Relaxed surfaces of ThY4N5 (R-3m)

Miller indices refer to the conventional cell with roughly a = 3.5 Å, c = 42.9 Å. A slab's termination, or an adsorbate's site, needn't be the most stable one. Unless it was free, the lattice is the bulk crystal's, which may come from another functional.

A (1 0 -1 10) slab (25 N, 5 Th and 20 Y atoms), relaxed in r2SCAN:
50
Lattice="3.504 0 0 0 17.5334 0 0 0 25.6737" pbc="T T F"
Th 0 10.458 7.774
N 1.752 8.788 7.931
N 1.752 12.197 7.932
Y 0 14.231 7.927
Y 0 0.101 8.025
N 1.752 1.791 8.048
Y 0 3.495 8.047
N 1.752 5.276 8.041
Y 0 6.878 8.025
N 1.752 15.816 7.955
N 0 10.472 10.148
N 0 14.127 10.208
N 0 7.008 10.327
N 0 0.074 10.351
Y 1.752 1.789 10.417
N 0 3.527 10.378
Y 1.752 5.238 10.423
Y 1.752 8.699 10.378
Th 1.752 12.316 10.371
Y 1.752 15.868 10.366
Y 0 0.059 12.8
Y 0 3.524 12.846
N 1.752 5.265 12.837
Y 0 7.006 12.827
N 1.752 8.732 12.789
Th 0 14.032 12.837
N 1.752 15.911 12.787
N 1.752 1.798 12.884
Y 0 10.472 12.874
N 1.752 12.153 12.886
Y 1.752 1.832 15.295
N 0 3.523 15.347
Y 1.752 5.293 15.251
N 0 7.003 15.296
Y 1.752 8.742 15.257
N 0 10.457 15.323
Y 1.752 12.196 15.308
Th 1.752 15.748 15.303
N 0 0.059 15.525
N 0 13.938 15.465
Y 0 3.652 17.649
N 1.752 5.255 17.633
Y 0 7.036 17.627
N 1.752 8.74 17.626
Y 0 10.43 17.649
N 1.752 1.742 17.743
N 1.752 12.248 17.719
Y 0 13.833 17.746
N 1.752 15.867 17.742
Th 0 0.072 17.899

A (1 0 -1 10) slab with N3ThY4 beyond the crystal's formula (48 N, 10 Th and 40 Y atoms), relaxed in r2SCAN:
98
Lattice="3.504 0 0 0 35.0668 0 0 0 25.6737" pbc="T T F"
Th 0 10.442 7.775
Th 0 28.079 7.799
N 1.752 8.782 7.926
N 1.752 12.205 7.936
Y 0 14.157 7.939
N 1.752 29.8 7.933
Y 0 31.793 7.923
Y 0 0.121 8.013
N 1.752 1.81 8.04
Y 0 3.506 8.038
N 1.752 5.281 8.035
Y 0 6.877 8.019
N 1.752 15.802 7.965
Y 0 17.504 8.045
N 1.752 19.313 8.032
Y 0 20.816 8.022
Y 0 24.651 8.018
N 1.752 26.296 7.956
N 1.752 33.385 7.952
N 0 10.454 10.148
N 0 14.09 10.216
N 0 28.04 10.155
N 0 31.692 10.206
N 0 0.094 10.344
N 0 7.005 10.325
N 0 17.572 10.349
N 0 21.043 10.327
N 0 24.546 10.299
Y 1.752 1.808 10.409
N 0 3.537 10.373
Y 1.752 5.24 10.419
Y 1.752 8.684 10.38
Th 1.752 12.287 10.379
Y 1.752 15.824 10.385
Y 1.752 19.284 10.447
Y 1.752 26.268 10.398
Th 1.752 29.892 10.384
Y 1.752 33.434 10.359
Y 1.752 22.775 10.458
Y 0 0.084 12.788
Y 0 3.533 12.843
N 1.752 5.265 12.837
Y 0 6.998 12.83
N 1.752 8.72 12.792
Th 0 14.001 12.847
N 1.752 15.888 12.788
Y 0 17.562 12.812
Y 0 21.04 12.849
N 1.752 22.799 12.837
Y 0 24.558 12.824
N 1.752 26.277 12.803
Th 0 31.596 12.826
N 1.752 33.472 12.78
N 1.752 1.811 12.881
Y 0 10.447 12.885
N 1.752 12.125 12.893
N 1.752 19.321 12.87
Y 0 28.035 12.862
N 1.752 29.709 12.886
Y 1.752 22.823 15.216
Y 1.752 26.314 15.227
Y 1.752 1.846 15.294
N 0 3.525 15.349
Y 1.752 5.291 15.254
N 0 6.994 15.301
Y 1.752 8.723 15.265
N 0 10.436 15.329
Y 1.752 12.164 15.315
Th 1.752 15.705 15.29
Y 1.752 19.329 15.276
N 0 24.554 15.347
N 0 28.025 15.325
Y 1.752 29.773 15.288
Th 1.752 33.31 15.295
N 0 21.052 15.374
N 0 0.077 15.526
N 0 13.905 15.467
N 0 17.557 15.519
N 0 31.508 15.457
N 1.752 5.249 17.639
Y 0 7.025 17.636
N 1.752 8.72 17.634
N 1.752 26.285 17.642
Y 0 28.094 17.629
N 1.752 1.748 17.747
Y 0 3.654 17.654
Y 0 10.41 17.66
N 1.752 12.212 17.722
N 1.752 15.798 17.741
N 1.752 19.301 17.718
Y 0 20.947 17.655
Y 0 24.781 17.651
N 1.752 29.795 17.708
Y 0 31.441 17.735
N 1.752 33.392 17.737
Y 0 13.804 17.751
Th 0 0.088 17.899
Th 0 17.518 17.875

A (1 0 -1 10) slab with N4Y6 beyond the crystal's formula (44 N, 8 Th and 38 Y atoms), relaxed in r2SCAN:
90
Lattice="3.504 0 0 0 35.0668 0 0 0 28.0565" pbc="T T F"
Y 0 28.388 7.91
N 1.752 29.903 7.974
Y 0 31.64 8.047
N 1.752 33.381 8.023
Y 0 34.893 8.003
Th 1.752 22.688 10.156
Y 1.752 26.305 10.232
N 0 28.071 10.159
N 0 0.081 10.261
Th 1.752 5.266 10.277
N 0 21.008 10.315
N 0 24.42 10.331
N 0 31.609 10.333
Y 1.752 1.797 10.443
N 0 7.008 10.429
Y 1.752 8.956 10.429
N 0 17.51 10.448
Y 1.752 19.125 10.406
Y 1.752 29.867 10.382
Y 1.752 33.345 10.435
N 0 3.613 10.476
N 0 10.576 10.471
Y 1.752 12.342 10.495
N 0 14.042 10.506
Y 1.752 15.737 10.461
N 1.752 22.686 12.557
N 1.752 26.391 12.555
N 1.752 5.243 12.686
N 1.752 8.901 12.71
N 1.752 19.252 12.712
Th 0 24.556 12.736
Y 0 28.086 12.683
Y 0 0.011 12.835
N 1.752 1.758 12.767
Y 0 10.604 12.846
N 1.752 15.791 12.796
Y 0 17.506 12.809
Y 0 20.957 12.751
N 1.752 29.84 12.774
Y 0 31.588 12.804
N 1.752 33.339 12.813
Y 0 3.492 12.869
Th 0 7.076 12.886
N 1.752 12.338 12.851
Y 0 14.055 12.853
N 0 0.004 15.243
Y 1.752 15.837 15.248
Y 1.752 19.287 15.203
N 0 21.005 15.205
Y 1.752 22.739 15.21
Th 1.752 26.267 15.17
Y 1.752 29.851 15.188
Y 1.752 33.331 15.222
Y 1.752 1.754 15.252
N 0 3.502 15.283
Th 1.752 8.787 15.32
Y 1.752 12.386 15.306
N 0 14.09 15.344
N 0 17.552 15.261
N 0 24.442 15.346
N 0 31.584 15.29
Y 1.752 5.256 15.374
N 0 28.1 15.371
N 0 6.952 15.502
N 0 10.657 15.5
Y 0 -0.002 17.621
N 1.752 15.833 17.608
Y 0 17.606 17.595
N 1.752 19.301 17.55
Y 0 21.001 17.561
N 1.752 22.766 17.586
Y 0 24.387 17.628
N 1.752 26.334 17.627
N 1.752 29.729 17.581
Y 0 31.546 17.613
N 1.752 1.734 17.724
Y 0 3.476 17.674
N 1.752 8.922 17.725
N 1.752 12.334 17.741
Y 0 14.218 17.651
Y 0 7.037 17.824
Th 0 28.077 17.78
N 1.752 33.262 17.795
N 1.752 5.271 17.897
Th 0 10.654 17.901
Y 1.752 1.702 20.009
N 0 35.029 20.033
N 0 3.44 20.082
Y 1.752 4.955 20.146
Y 1.752 33.516 20.053

A (1 0 -1 10) slab with N3ThY4 beyond the crystal's formula (23 N, 5 Th and 20 Y atoms), relaxed in r2SCAN:
48
Lattice="3.504 0 0 0 17.5334 0 0 0 25.6737" pbc="T T F"
Th 0 10.532 7.8
N 1.752 12.276 7.94
Y 0 14.191 7.936
Y 0 -0.001 8.033
N 1.752 1.808 8.024
Y 0 3.307 8.015
Y 0 7.114 8.013
N 1.752 8.754 7.956
N 1.752 15.845 7.961
N 0 10.491 10.154
N 0 14.128 10.216
N 0 0.064 10.342
N 0 3.523 10.323
N 0 7.011 10.296
Y 1.752 1.773 10.44
Y 1.752 8.72 10.398
Th 1.752 12.332 10.39
Y 1.752 15.861 10.38
Y 1.752 5.246 10.457
Y 0 0.056 12.803
Y 0 3.516 12.847
N 1.752 5.265 12.837
Y 0 7.015 12.827
N 1.752 8.731 12.808
Th 0 14.032 12.837
N 1.752 15.914 12.78
N 1.752 1.8 12.866
Y 0 10.475 12.871
N 1.752 12.15 12.893
Y 1.752 5.285 15.217
Y 1.752 8.757 15.234
Y 1.752 1.81 15.275
N 0 10.466 15.332
Y 1.752 12.203 15.294
Th 1.752 15.732 15.283
N 0 3.52 15.378
N 0 7.007 15.35
N 0 0.04 15.519
N 0 13.936 15.458
N 1.752 8.723 17.65
Y 0 10.531 17.64
N 1.752 1.776 17.717
Y 0 3.416 17.661
Y 0 7.224 17.658
N 1.752 12.219 17.712
Y 0 13.873 17.737
N 1.752 15.788 17.734
Th 0 -0.001 17.874

A (1 0 -1 10) slab with N2Y6 beyond the crystal's formula (42 N, 8 Th and 38 Y atoms), relaxed in r2SCAN:
88
Lattice="3.504 0 0 0 35.0668 0 0 0 28.0565" pbc="T T F"
Y 0 28.431 7.884
N 1.752 29.942 7.949
Y 0 31.679 8.027
N 1.752 33.416 8.01
Y 0 34.928 7.998
Th 1.752 22.784 10.148
N 0 28.119 10.133
Y 1.752 26.35 10.204
N 0 0.095 10.26
Th 1.752 5.245 10.291
N 0 20.984 10.294
N 0 24.499 10.288
N 0 31.637 10.315
Y 1.752 19.357 10.372
Y 1.752 29.901 10.358
Y 1.752 33.366 10.423
Y 1.752 1.794 10.451
N 0 3.605 10.491
N 0 6.991 10.457
Y 1.752 8.894 10.471
N 0 10.546 10.506
N 0 14.022 10.519
Y 1.752 15.517 10.475
Y 1.752 12.219 10.559
N 1.752 22.733 12.531
N 1.752 26.434 12.535
N 1.752 5.217 12.704
N 1.752 8.854 12.745
N 1.752 19.267 12.658
Y 0 21.006 12.727
Th 0 24.606 12.705
Y 0 28.126 12.656
Y 0 0.01 12.838
N 1.752 1.752 12.777
N 1.752 15.768 12.809
Y 0 17.517 12.83
N 1.752 29.868 12.755
Y 0 31.606 12.788
N 1.752 33.351 12.806
Y 0 3.472 12.886
Th 0 7.036 12.918
Y 0 10.554 12.909
N 1.752 12.297 12.882
Y 0 14.011 12.918
Y 1.752 19.332 15.138
Y 1.752 22.788 15.148
Th 1.752 26.307 15.139
Y 1.752 15.825 15.226
N 0 17.575 15.248
N 0 21.046 15.174
Y 1.752 29.871 15.171
Y 1.752 33.333 15.218
Y 1.752 1.737 15.268
N 0 3.475 15.302
Y 1.752 12.337 15.329
N 0 24.488 15.311
N 0 31.591 15.28
N 0 35.059 15.25
Y 1.752 5.216 15.401
Th 1.752 8.736 15.351
N 0 14.076 15.398
N 0 28.126 15.352
N 0 6.909 15.522
N 0 10.61 15.525
N 1.752 19.321 17.538
Y 0 21.123 17.498
Y 0 17.825 17.581
N 1.752 22.796 17.55
Y 0 24.448 17.585
N 1.752 26.352 17.599
N 1.752 29.738 17.565
Y 0 31.549 17.605
Y 0 35.044 17.633
N 1.752 1.706 17.742
Y 0 3.442 17.699
Y 0 13.986 17.685
N 1.752 8.843 17.768
N 1.752 12.359 17.762
Th 0 28.097 17.765
N 1.752 33.248 17.797
N 1.752 5.224 17.924
Y 0 6.993 17.852
Th 0 10.558 17.908
Y 1.752 1.664 20.029
N 0 34.994 20.046
N 0 3.401 20.108
Y 1.752 33.481 20.059
Y 1.752 4.912 20.173
